Relaxed structures from a DFT study of gaseous V(NH2)3; name: triamidovanadium

They can include metastable forms and fragments. An ion may have rearranged or come apart. Learned potentials proposed many of the starting structures.

The neutral form of V(NH2)3 (6 H, 3 N and 1 V atoms, triplet), relaxed in ωB97X-D3(BJ):
10
pbc="F F F"
V 0.141 -0.246 0.001
N -1.174 -0.682 1.249
H -2.07 -1.095 1.028
H -1.102 -0.529 2.245
N -0.385 -0.288 -1.8
H -1.022 0.367 -2.233
H 0.102 -0.793 -2.53
N 1.541 0.833 0.627
H 2.525 0.638 0.488
H 1.445 1.795 0.925

The cation of V(NH2)3 (6 H, 3 N and 1 V atoms, charge +1, doublet), relaxed in ωB97X-D3(BJ):
10
pbc="F F F"
V 0.286 -0.479 0.086
N -1.158 -0.628 1.134
H -2.116 -0.771 0.832
H -1.124 -0.465 2.138
N -0.209 -0.346 -1.622
H -0.716 0.425 -2.043
H -0.005 -1.066 -2.313
N 1.46 0.81 0.492
H 1.909 1.449 -0.155
H 1.674 1.071 1.452

The anion of V(NH2)3 (6 H, 3 N and 1 V atoms, charge -1, quartet), relaxed in ωB97X-D3(BJ):
10
pbc="F F F"
V 0 0 0
N 1.961 0.201 0.226
H 2.474 0.106 1.094
H 2.628 0.419 -0.505
N -0.72 -1.331 -1.284
H -0.528 -2.326 -1.282
H -1.341 -1.138 -2.059
N -1.242 1.13 1.058
H -1.973 0.798 1.675
H -1.258 2.142 1.077
